Relaxed structures from a DFT study of Al on N's site in a stack of amorphous HfO2 between TiN(111) electrodes with 5.2 more O per nm²

They can include metastable forms and reference structures, such as a clean host or a free molecule. Learned potentials proposed many of the starting structures, and made any amorphous part.

A periodic cell (AlHf53N44O118Ti60), relaxed in r2SCAN:
276
Lattice="10.79 0 0 0.415 10.782 0 -0.3295 0.1799 26.0816" pbc="T T T"
Ti 5.934 3.955 0.019
N 8.51 0.122 1.038
N 0.592 0.834 1.04
N 1.392 3.721 1.018
N 4.27 4.445 1.036
N 10.121 5.861 1.041
N 2.249 6.583 1.022
N 8.032 8.021 1.047
N 10.951 8.731 0.995
N 3.071 9.49 1.012
N 3.468 1.541 1.05
N 6.365 2.253 1.053
N 9.285 3.005 1.077
N 7.227 5.126 1.069
N 5.132 7.308 1.106
N 5.991 10.202 1.073
Ti 6.786 0.604 2.246
Ti 9.723 1.299 2.21
Ti 1.818 2.037 2.229
Ti 10.542 4.194 2.236
Ti 2.65 4.912 2.224
Ti 8.466 6.343 2.246
Ti 0.573 7.071 2.177
Ti 3.484 7.768 2.229
Ti 9.309 9.225 2.227
Ti 1.408 9.955 2.217
Ti 4.722 2.747 2.255
Ti 7.618 3.465 2.254
Ti 5.53 5.627 2.25
Ti 6.405 8.514 2.269
Ti 4.307 10.668 2.254
N 1.857 8.261 3.45
N 2.265 0.366 3.479
N 5.144 1.074 3.531
N 8.036 1.836 3.48
N 0.164 2.532 3.481
N 3.058 3.226 3.506
N 5.966 3.945 3.512
N 8.878 4.688 3.491
N 0.987 5.386 3.477
N 3.895 6.105 3.499
N 6.813 6.821 3.507
N 9.716 7.553 3.471
N 4.756 9.003 3.5
N 7.659 9.699 3.49
N 10.549 10.421 3.457
Ti 8.418 0.223 4.591
Ti 11.052 8.695 4.606
Ti 0.65 0.882 4.67
Ti 9.277 3.047 4.731
Ti 4.31 4.423 4.739
Ti 10.139 5.887 4.742
Ti 2.221 6.571 4.712
Ti 5.176 7.323 4.744
Ti 8.03 7.993 4.712
Ti 3.491 1.544 4.814
Ti 6.375 2.277 4.799
Ti 1.412 3.701 4.783
Ti 7.216 5.152 4.761
Ti 3.135 9.479 4.763
Ti 6.034 10.194 4.769
N 9.717 1.344 5.823
N 2.617 4.887 5.927
N 5.586 5.651 5.917
N 8.479 6.362 5.942
N 0.567 7.082 5.873
N 3.509 7.802 5.914
N 1.414 9.944 5.868
N 6.878 0.598 5.967
N 1.795 2.028 6.014
N 4.724 2.728 6.004
N 7.649 3.471 5.979
N 10.519 4.21 5.989
N 6.452 8.507 5.965
N 4.317 10.668 6.032
Al 10.414 10.346 6.548
Ti 3.89 6.071 6.934
Ti 9.716 7.63 7.013
Ti 1.833 8.228 6.983
Ti 8.105 1.815 7.117
Ti 0.072 2.473 7.078
Ti 3.078 3.247 7.107
Ti 5.964 3.973 7.063
Ti 8.836 4.797 7.112
Ti 0.956 5.48 7.071
Ti 6.811 6.802 7.149
Ti 4.855 8.973 7.11
Ti 7.76 9.663 7.078
Ti 2.072 0.338 7.198
Ti 5.267 1.012 7.162
O 3.162 9.337 8.195
O 3.536 1.52 8.334
O 6.454 2.408 8.337
O 1.352 3.747 8.324
O 4.284 4.534 8.336
O 10.059 6.019 8.322
O 5.122 7.232 8.293
O 7.183 4.986 8.424
O 2.301 6.483 8.393
O 6.249 10.058 8.396
O 8.203 8.127 8.578
O 9.53 1.945 8.684
O 0.406 8.664 8.665
Ti 10.247 0.112 8.83
O 1.359 0.403 9.271
Hf 3.959 6.276 9.63
Hf 9.902 7.568 9.834
Hf 2.057 9.188 9.882
O 9.104 10.438 9.931
Hf 6.534 3.721 10.027
Hf 1.08 4.393 10.169
Hf 7.253 9.468 10.197
Hf 3.222 1.218 10.253
O 3.459 7.954 10.604
Hf 9.262 1.592 10.748
O 0.182 6.138 10.719
O 7.31 2.016 10.843
O 4.747 2.548 10.767
O 10.461 3.263 10.791
O 5.202 5.153 10.795
O 5.376 10.724 10.824
O 6.057 8.053 11.142
O 2.223 2.815 11.189
O 7.883 5.034 11.256
O 2.614 5.415 11.274
O 8.648 8.107 11.29
O 0.64 8.611 11.311
O 2.917 10.362 11.378
O 0.105 0.849 11.794
Hf 4.545 9.078 12.034
O 7.633 10.333 12.145
Hf 5.939 1.275 12.206
Hf 3.926 3.915 12.157
Hf 6.393 6.043 12.318
Hf 1.152 6.778 12.417
O 9.174 2.459 12.707
Hf 0.643 2.664 12.844
O 0.176 4.777 12.88
Hf 8.856 4.479 13.033
O 2.557 8.435 12.955
Hf 1.294 10.182 13.011
Hf 8.735 8.886 13.177
O 4.922 5.143 13.431
O 5.123 10.53 13.449
O 1.943 1.049 13.511
O 4.55 2.375 13.457
O 10.477 7.605 13.565
O 4.9 7.766 13.595
O 7.436 7.36 13.673
O 2.43 3.69 13.828
O 10.122 10.37 13.753
O 6.763 1.466 14.18
O 1.94 6.39 14.326
Hf 6.149 3.637 14.425
Hf 8.948 1.407 14.544
O -0.05 2.142 14.693
O 8.234 3.413 14.721
Hf 3.065 1.954 14.881
O 9.242 5.611 14.855
Hf 3.215 8.043 14.85
O 7.824 9.717 14.942
O 1.932 9.679 15.05
Hf 6.048 10.776 15.187
Hf 6.182 7.287 15.274
Hf 10.789 6.673 15.482
Hf 2.797 4.867 15.61
O 4.504 3.724 15.72
O 6.544 5.37 15.671
O 4.188 6.525 15.797
O 5.095 9.009 15.812
O 4.151 0.909 16.202
O 10.197 8.515 16.165
O 0.923 5.035 16.364
O 2.253 2.806 16.477
Hf 8.455 4.574 16.464
O 8.656 1.023 16.568
O 1.801 7.455 16.561
O 6.913 3.156 16.784
O 7.255 8.056 16.932
Hf 1.22 9.399 16.939
Hf 8.677 9.709 16.874
O 6.804 10.707 17.303
O 9.815 3.333 17.381
O 9.738 6.085 17.406
O 1.561 0.439 17.626
Hf 5.418 4.636 17.552
O 3.325 5.039 17.648
O 3.349 9.017 17.695
O 10.426 10.314 17.878
Hf 10.503 1.519 18.042
O 7.312 5.356 17.967
Hf 5.401 9.172 17.966
Hf 3.141 1.833 18.151
Hf 7.129 1.777 18.241
Hf 3.005 6.982 18.207
O 5.111 2.712 18.308
Hf 0.378 4.679 18.319
O 5.093 7.064 18.266
Hf 8.241 7.032 18.573
O 1.171 8.661 18.94
O 8.57 9.109 18.858
O 1.042 2.793 19.022
O 4.534 10.797 19.009
O 8.98 1.566 19.351
O 1.564 5.98 19.378
Hf 2.622 10.091 19.526
O 7.227 3.35 19.718
O 5.109 4.985 19.736
O 6.238 1.075 19.924
O 9.826 4.651 19.879
O 5.954 8.813 19.917
Hf 10.28 9.433 19.92
O 3.369 2.7 20.023
O 0.472 0.31 20.056
O 3.403 7.834 20.112
O 7.476 6.573 20.317
Hf 5.316 3.021 20.443
Hf 5.351 6.817 20.522
Hf 8.854 3.109 20.843
Hf 1.752 1.871 20.897
Hf 5.537 10.574 20.973
Hf 9.467 6.329 21.146
Hf 1.926 6.796 21.239
O 0.069 7.845 21.16
O 3.193 10.802 21.47
O -0.094 2.593 21.839
O 3.669 6.034 21.927
O 4.901 1.573 22.021
O 10.073 10.208 21.97
O 0.599 5.515 22.142
O 8.517 4.706 22.165
O 7.303 10.231 22.166
O 7.753 2.098 22.324
O 2.505 3.332 22.4
O 5.624 4.052 22.366
O 6.198 6.819 22.429
O 1.888 8.402 22.518
O 5.024 9.136 22.459
O 8.848 7.673 22.578
Hf 7.026 8.502 23.122
Hf 8.45 0.429 23.191
Hf 10.708 8.598 23.193
Hf 0.689 3.797 23.275
Hf 3.787 4.627 23.323
Hf 3.304 9.565 23.318
Hf 7.086 5.28 23.398
Hf 5.966 2.261 23.513
O 8.987 9.455 24.48
O 1.071 9.98 24.533
O 6.657 0.702 24.639
O 2.23 5.032 24.601
O 9.356 1.447 24.726
O 1.37 2.333 24.723
O 4.378 2.983 24.676
O 7.196 3.632 24.692
O 5.2 5.638 24.661
O 0.194 7.286 24.727
O 10.191 4.344 24.762
O 7.986 6.506 24.75
O 3.283 8.07 24.758
O 3.964 10.835 24.755
O 6.143 8.674 24.883
Ti 1.872 0.6 25.929
Ti 4.77 1.237 25.99
Ti 7.732 1.986 26.043
Ti -0.212 2.657 26.003
Ti 2.708 3.359 26.004
Ti 8.585 4.836 26.009
Ti 0.644 5.617 25.967
Ti 3.586 6.367 25.973
Ti 9.336 7.673 25.986
Ti 1.528 8.442 25.972
Ti 10.295 10.599 25.965
Ti 6.41 6.974 26.071
Ti 4.457 9.149 26.073
Ti 7.322 9.923 26.054

A periodic cell (AlHf53N44O118Ti60), relaxed in r2SCAN:
276
Lattice="10.79 0 0 0.415 10.782 0 -0.3295 0.1799 26.0816" pbc="T T T"
Ti 8.208 1.6 0.006
Ti 6.895 6.595 0.027
Ti 4.92 8.751 0.014
Ti 7.807 9.543 -0.001
Ti 6.086 3.745 0.053
N 3.214 9.273 1.05
N 0.744 0.606 1.075
N 3.622 1.321 1.067
N 6.521 2.033 1.089
N 9.452 2.781 1.116
N 1.548 3.508 1.061
N 4.424 4.236 1.065
N 7.381 4.919 1.115
N 10.27 5.648 1.103
N 2.394 6.381 1.075
N 8.188 7.811 1.091
N 11.102 8.517 1.051
N 6.144 9.972 1.103
N 9.073 10.688 1.087
N 5.285 7.097 1.151
Ti 6.947 0.376 2.281
Ti 9.882 1.07 2.255
Ti 1.972 1.802 2.251
Ti 4.885 2.53 2.273
Ti 7.782 3.237 2.29
Ti 10.703 3.979 2.281
Ti 2.813 4.696 2.257
Ti 5.698 5.41 2.295
Ti 8.624 6.127 2.313
Ti 0.727 6.857 2.257
Ti 3.646 7.557 2.279
Ti 6.563 8.281 2.316
Ti 9.46 8.997 2.284
Ti 1.564 9.728 2.28
Ti 4.468 10.443 2.265
N 2.41 0.121 3.518
N 5.311 0.835 3.538
N 8.217 1.58 3.512
N 0.343 2.282 3.527
N 3.23 2.992 3.517
N 6.142 3.718 3.537
N 9.053 4.445 3.546
N 1.16 5.153 3.531
N 4.065 5.88 3.536
N 9.881 7.32 3.549
N 1.995 8.03 3.522
N 4.902 8.763 3.542
N 7.817 9.465 3.548
N 10.713 10.175 3.523
N 6.98 6.596 3.56
Ti 0.404 8.463 4.735
Ti 9.04 10.747 4.671
Ti 0.779 0.608 4.762
Ti 3.661 1.276 4.789
Ti 6.563 2.027 4.792
Ti 9.478 2.774 4.774
Ti 1.617 3.451 4.791
Ti 4.483 4.19 4.775
Ti 7.407 4.922 4.793
Ti 10.292 5.627 4.822
Ti 2.421 6.326 4.77
Ti 5.338 7.062 4.797
Ti 8.215 7.755 4.791
Ti 3.263 9.223 4.813
Ti 6.174 9.928 4.813
N 9.914 1.065 5.881
N 2.852 4.649 5.922
N 0.773 6.776 5.933
N 7.004 0.332 5.99
N 2.016 1.805 6.01
N 4.914 2.49 5.96
N 7.849 3.219 5.965
N 10.735 3.915 6.025
N 5.782 5.389 5.983
N 8.655 6.054 6.025
N 3.676 7.519 5.997
N 6.623 8.257 6.03
N 4.533 10.426 5.992
N 1.491 9.707 6.069
Al 10.491 10.073 6.839
Ti 2.464 0.119 7.077
Ti 8.229 1.538 7.083
Ti 0.305 2.19 7.131
Ti 3.326 3.036 7.092
Ti 6.198 3.656 7.081
Ti 1.246 5.134 7.069
Ti 4.112 5.772 7.062
Ti 1.971 7.943 7.08
Ti 4.95 8.77 7.088
Ti 5.385 0.832 7.175
Ti 9.036 4.365 7.208
Ti 7.055 6.575 7.195
Ti 9.971 7.165 7.174
Ti 7.919 9.436 7.236
O 6.59 2.018 8.19
O 3.677 1.351 8.311
O 4.642 4.196 8.348
O 10.431 5.473 8.347
O 5.313 7.035 8.307
O 8.277 7.635 8.416
O 3.276 9.067 8.415
O 6.178 9.887 8.355
O 9.465 2.618 8.514
O 7.309 4.718 8.533
O 2.463 6.187 8.517
O 0.55 8.124 8.499
O 1.061 0.849 8.645
O 1.686 3.487 8.574
Ti 9.652 0.523 9.103
O 8.589 10.184 9.424
Hf 1.536 9.694 9.499
Hf 3.842 7.196 9.648
Hf 9.628 8.316 9.788
Hf 2.506 1.973 9.851
Hf 5.941 4.216 10.043
Hf 0.831 5.081 10.025
Hf 6.767 9.753 10.335
Hf 8.907 2.733 10.563
O 4.249 2.868 10.698
O 10.656 6.792 10.737
O 4.737 0.195 10.822
O 6.9 2.566 10.803
O 4.55 5.625 10.803
O 2.577 8.311 10.8
O 5.301 8.339 10.834
O 2.071 0.233 10.964
O 10.217 1.31 11.032
O 10.14 4.223 11.021
O 1.694 3.306 11.248
O 8.147 8.437 11.232
O 0.214 9.311 11.185
O 7.237 5.548 11.381
O 2.057 5.808 11.529
Hf 3.947 9.643 11.895
Hf 5.525 1.624 12.104
Hf 3.398 4.21 12.14
O 7.376 10.771 12.066
Hf 1.07 7.542 12.225
Hf 5.654 6.503 12.423
Hf 0.401 0.115 12.469
O 8.821 3.02 12.653
Hf 0.235 3.445 13.031
O 2.094 9.344 13.018
Hf 8.273 5.053 13.109
O 4.283 8.027 13.138
Hf 8.488 9.23 13.087
O 4.098 2.61 13.314
O 1.395 1.56 13.369
O 10.133 7.976 13.405
O 4.773 10.777 13.425
O 9.445 0.11 13.464
O 6.928 7.907 13.511
O 10.319 5.269 13.598
O 4.255 5.385 13.583
O 2.022 4.017 13.902
O 6.38 1.826 14.098
O 1.736 6.936 14.124
Hf 8.552 1.727 14.435
Hf 5.67 3.919 14.404
O 10.281 2.566 14.689
O 7.801 3.806 14.684
Hf 3.141 8.489 14.77
Hf 2.67 2.103 14.925
O 7.809 10.165 14.863
Hf 5.44 0.193 15.131
O 8.475 6.285 15.06
Hf 10.564 6.79 15.23
Hf 6.298 7.268 15.348
Hf 2.803 5.364 15.381
O 2.202 10.164 15.391
O 3.975 3.692 15.619
O 4.148 6.926 15.625
O 5.186 9.121 15.659
O 6.071 5.351 15.901
O 10.175 8.692 16.031
O 3.992 1.099 16.136
O 0.889 5.246 16.157
O 8.573 1.225 16.471
Hf 8.27 4.73 16.506
O 1.8 7.574 16.468
O 1.644 2.482 16.586
Hf 8.701 9.909 16.785
O 7.289 8.223 16.908
Hf 1.206 9.475 16.934
O 6.861 3.284 16.953
O 6.749 10.838 17.247
O 9.768 3.556 17.276
O 9.718 6.211 17.368
O 3.319 5.21 17.468
Hf -0.158 1.732 17.681
O 3.422 9.061 17.707
Hf 5.361 4.715 17.79
O 10.451 10.534 17.761
O 1.582 0.377 17.9
Hf 5.433 9.249 17.9
O 7.276 5.546 18.019
Hf 3.031 1.853 18.243
Hf 0.355 4.825 18.151
Hf 2.992 7.094 18.167
Hf 7.173 1.827 18.259
O 5.079 7.074 18.256
O 5.034 2.752 18.377
Hf 8.262 7.226 18.59
O 8.674 9.27 18.806
O 1.188 8.677 18.907
O 1.026 2.778 19.048
O 4.568 10.83 19.036
O 9.107 1.728 19.18
O 1.596 5.994 19.331
Hf 2.682 10.05 19.587
O 7.231 3.366 19.783
O 9.886 4.667 19.824
O 6.044 8.826 19.808
O 6.303 1.061 19.938
O 5.123 5.028 19.86
Hf 10.374 9.433 19.949
O 3.356 2.701 20.11
O 3.422 7.833 20.141
O 7.544 6.702 20.343
O 1.008 10.915 20.37
Hf 5.327 2.964 20.491
Hf 5.388 6.904 20.587
Hf 8.966 3.065 20.762
Hf 1.778 1.793 20.976
Hf 5.61 10.524 20.959
Hf 9.52 6.294 21.095
Hf 1.978 6.697 21.233
O 0.153 7.787 21.157
O 3.395 10.698 21.538
O -0.037 2.569 21.873
O 4.996 1.504 22.037
O 3.722 6 22.001
O 10.097 10.054 22.041
O 8.605 4.654 22.116
O 0.671 5.441 22.173
O 7.34 10.136 22.219
O 7.895 1.988 22.326
O 5.137 8.851 22.312
O 5.723 3.937 22.424
O 2.614 3.257 22.474
O 6.314 6.642 22.468
O 1.97 8.285 22.562
O 8.957 7.52 22.659
Hf 7.14 8.361 23.112
Hf 8.531 0.323 23.233
Hf 10.802 8.459 23.249
Hf 0.8 3.725 23.299
Hf 3.48 9.349 23.295
Hf 3.909 4.561 23.353
Hf 7.232 5.132 23.421
Hf 6.094 2.134 23.521
O 9.098 9.3 24.541
O 1.173 9.791 24.611
O 6.767 0.564 24.674
O 1.502 2.161 24.746
O 4.524 2.82 24.702
O 7.339 3.464 24.719
O 2.372 4.876 24.677
O 5.344 5.472 24.727
O 9.495 1.253 24.78
O 10.325 4.16 24.825
O 8.154 6.277 24.823
O 0.324 7.108 24.769
O 3.422 7.865 24.775
O 4.11 10.604 24.757
O 6.284 8.481 24.885
Ti 2.011 0.384 25.948
Ti 4.929 1.02 26.018
Ti -0.046 2.445 26.037
Ti 2.846 3.144 26.028
Ti 0.79 5.421 26.026
Ti 3.729 6.175 26.021
Ti 9.49 7.451 26.044
Ti 1.669 8.231 26.01
Ti 10.428 10.388 26.012
Ti 8.729 4.628 26.07

A periodic cell (AlHf53N44O118Ti60), relaxed in r2SCAN:
276
Lattice="10.79 0 0 0.415 10.782 0 -0.3295 0.1799 26.0816" pbc="T T T"
Ti 8.219 1.585 0.019
Ti 6.916 6.58 0.033
Ti 4.935 8.743 0.025
Ti 7.812 9.526 0.01
Ti 6.097 3.728 0.063
N 0.751 0.596 1.091
N 3.634 1.308 1.064
N 6.533 2.022 1.102
N 9.459 2.762 1.125
N 1.558 3.495 1.063
N 4.433 4.221 1.073
N 7.394 4.905 1.121
N 10.284 5.637 1.115
N 2.413 6.366 1.074
N 8.201 7.799 1.103
N 0.321 8.501 1.056
N 3.231 9.263 1.053
N 6.163 9.962 1.117
N 9.079 10.673 1.093
N 5.298 7.08 1.152
Ti 6.963 0.37 2.295
Ti 9.893 1.047 2.274
Ti 1.988 1.786 2.264
Ti 4.894 2.514 2.281
Ti 7.79 3.218 2.298
Ti 10.712 3.963 2.285
Ti 2.822 4.683 2.263
Ti 5.715 5.397 2.296
Ti 8.635 6.104 2.319
Ti 0.758 6.838 2.259
Ti 3.647 7.546 2.284
Ti 6.577 8.258 2.323
Ti 9.477 8.988 2.298
Ti 1.588 9.721 2.285
Ti 4.479 10.436 2.269
N 2.417 0.112 3.519
N 5.317 0.822 3.548
N 8.236 1.542 3.54
N 0.351 2.282 3.528
N 3.239 2.983 3.525
N 6.154 3.697 3.547
N 9.061 4.425 3.55
N 1.173 5.145 3.535
N 4.078 5.869 3.54
N 9.89 7.289 3.541
N 2.001 8.03 3.533
N 4.918 8.747 3.548
N 10.738 10.163 3.541
N 6.993 6.575 3.566
N 7.829 9.444 3.567
Ti 0.768 0.67 4.736
Ti 0.313 8.428 4.726
Ti 3.65 1.252 4.797
Ti 6.579 1.991 4.809
Ti 9.473 2.766 4.78
Ti 1.62 3.452 4.792
Ti 4.501 4.184 4.79
Ti 7.421 4.893 4.803
Ti 10.31 5.603 4.812
Ti 2.434 6.343 4.784
Ti 5.348 7.045 4.8
Ti 3.301 9.2 4.764
Ti 6.181 9.919 4.809
Ti 9.062 10.653 4.757
Ti 8.244 7.743 4.851
N 9.888 1.063 5.904
N 2.866 4.648 5.929
N 0.803 6.783 5.935
N 7.006 0.325 6.008
N 2.031 1.8 5.996
N 4.914 2.483 5.966
N 7.854 3.19 5.981
N 5.786 5.365 5.979
N 8.663 6.042 6.024
N 3.685 7.504 5.99
N 4.504 10.419 6
N 10.747 3.884 6.051
N 6.622 8.251 6.051
N 9.565 8.96 6.066
Al 10.78 10.202 6.926
Ti 2.372 0.069 7.134
Ti 8.244 1.534 7.111
Ti 3.305 3.01 7.092
Ti 6.215 3.644 7.099
Ti 1.253 5.126 7.071
Ti 4.128 5.776 7.072
Ti 9.99 7.157 7.105
Ti 2.006 7.967 7.142
Ti 4.914 8.765 7.082
Ti 5.36 0.839 7.179
Ti 0.355 2.128 7.163
Ti 9.041 4.372 7.206
Ti 7.02 6.514 7.188
Ti 7.891 9.466 7.197
O 6.591 1.987 8.203
O 3.664 1.336 8.296
O 5.334 7.016 8.319
O 6.167 9.887 8.344
O 4.65 4.196 8.35
O 10.434 5.495 8.358
O 8.31 7.651 8.363
O 9.477 2.586 8.51
O 2.456 6.223 8.491
O 0.418 8.122 8.492
O 3.368 9.066 8.458
O 1.716 3.525 8.588
O 7.341 4.675 8.583
O 1.055 0.952 8.764
Ti 9.744 0.522 9.382
Hf 1.538 9.684 9.377
O 8.595 10.131 9.354
Hf 3.843 7.25 9.631
Hf 9.553 8.211 9.844
Hf 2.541 1.967 9.875
Hf 0.855 5.073 10.012
Hf 5.911 4.253 10.061
Hf 6.761 9.794 10.31
Hf 8.856 2.824 10.502
O 4.261 2.903 10.708
O 4.727 0.239 10.811
O 6.871 2.598 10.809
O 4.526 5.662 10.813
O 10.662 6.818 10.783
O 2.496 8.32 10.772
O 5.276 8.39 10.821
O 10.821 9.574 10.923
O 2.074 0.231 10.967
O 10.14 4.276 10.994
O 10.247 1.504 11.136
O 1.698 3.319 11.24
O 8.082 8.428 11.235
O 7.222 5.586 11.391
O 2.043 5.805 11.547
Hf 3.918 9.677 11.868
O 7.382 10.795 12.046
Hf 5.522 1.651 12.103
Hf 3.39 4.224 12.153
Hf 1.104 7.528 12.244
Hf 0.376 0.142 12.436
Hf 5.632 6.523 12.433
O 8.775 3.091 12.629
Hf 0.21 3.442 12.971
O 2.014 9.345 12.982
Hf 8.261 5.078 13.116
O 4.211 8.029 13.096
Hf 8.46 9.258 13.089
O 4.082 2.611 13.313
O 10.133 8.03 13.341
O 9.422 0.129 13.446
O 1.382 1.557 13.357
O 4.757 10.763 13.414
O 6.888 7.928 13.516
O 10.308 5.288 13.579
O 4.233 5.395 13.598
O 1.996 4.018 13.894
O 6.365 1.836 14.097
O 1.722 6.929 14.121
Hf 8.541 1.755 14.422
Hf 5.654 3.933 14.41
O 10.268 2.585 14.645
O 7.785 3.823 14.693
Hf 3.142 8.497 14.763
Hf 2.64 2.113 14.917
O 7.788 10.162 14.857
Hf 5.419 0.201 15.127
O 8.466 6.304 15.061
Hf 10.554 6.789 15.223
Hf 2.789 5.365 15.382
Hf 6.291 7.271 15.358
O 2.202 10.167 15.376
O 3.954 3.694 15.615
O 4.138 6.936 15.614
O 5.171 9.125 15.652
O 6.056 5.357 15.911
O 10.167 8.695 16.009
O 3.973 1.107 16.126
O 0.87 5.258 16.154
O 8.558 1.234 16.449
Hf 8.26 4.74 16.514
O 1.796 7.58 16.456
O 1.621 2.485 16.583
Hf 8.695 9.917 16.773
O 7.28 8.233 16.912
Hf 1.202 9.482 16.922
O 6.856 3.295 16.965
O 6.738 10.843 17.24
O 9.76 3.561 17.27
O 9.706 6.221 17.37
O 3.312 5.216 17.463
Hf 10.626 1.738 17.685
O 3.414 9.064 17.704
O 10.446 10.545 17.73
Hf 5.354 4.723 17.802
O 1.578 0.377 17.896
Hf 5.425 9.253 17.9
O 7.268 5.558 18.026
Hf 3.022 1.855 18.244
Hf 0.338 4.835 18.157
Hf 2.981 7.099 18.167
Hf 7.164 1.829 18.259
O 5.067 7.075 18.254
O 5.025 2.755 18.379
Hf 8.25 7.241 18.6
O 8.68 9.281 18.8
O 1.177 8.68 18.896
O 1.022 2.778 19.05
O 4.561 10.83 19.036
O 9.098 1.728 19.176
O 1.589 5.994 19.33
Hf 2.675 10.048 19.584
O 7.225 3.362 19.788
O 9.878 4.664 19.825
O 6.043 8.824 19.802
O 6.295 1.057 19.937
O 5.119 5.029 19.869
Hf 10.37 9.426 19.959
O 3.351 2.697 20.112
O 3.413 7.831 20.141
O 7.539 6.709 20.353
O 1 10.912 20.366
Hf 5.323 2.957 20.498
Hf 5.379 6.905 20.598
Hf 8.961 3.056 20.771
Hf 1.777 1.788 20.981
Hf 5.606 10.519 20.963
Hf 9.516 6.29 21.1
Hf 1.976 6.687 21.24
O 0.153 7.781 21.159
O 3.389 10.689 21.538
O -0.034 2.569 21.874
O 4.993 1.494 22.041
O 3.721 5.994 22.005
O 10.095 10.045 22.047
O 8.601 4.648 22.116
O 0.668 5.433 22.176
O 7.333 10.126 22.223
O 7.901 1.978 22.326
O 5.131 8.834 22.307
O 5.724 3.924 22.427
O 2.619 3.25 22.474
O 6.31 6.627 22.475
O 1.971 8.271 22.57
O 8.957 7.516 22.663
Hf 7.136 8.348 23.11
Hf 8.528 0.315 23.245
Hf 0.806 3.716 23.307
Hf 10.802 8.452 23.259
Hf 3.477 9.338 23.304
Hf 3.914 4.55 23.355
Hf 7.231 5.116 23.431
Hf 6.093 2.118 23.531
O 9.124 9.287 24.554
O 1.193 9.783 24.614
O 6.786 0.545 24.682
O 1.511 2.151 24.744
O 4.523 2.813 24.712
O 7.343 3.444 24.725
O 2.379 4.869 24.678
O 5.352 5.455 24.734
O 9.507 1.243 24.784
O 10.332 4.149 24.831
O 8.168 6.264 24.822
O 0.334 7.097 24.773
O 3.434 7.854 24.783
O 4.122 10.588 24.765
O 6.297 8.469 24.89
Ti 2.008 0.374 25.953
Ti 4.957 1.013 26.011
Ti -0.035 2.427 26.04
Ti 2.858 3.134 26.031
Ti 0.796 5.416 26.027
Ti 3.743 6.159 26.032
Ti 9.491 7.429 26.044
Ti 1.68 8.224 26.017
Ti 10.441 10.38 26.019
Ti 8.74 4.621 26.072
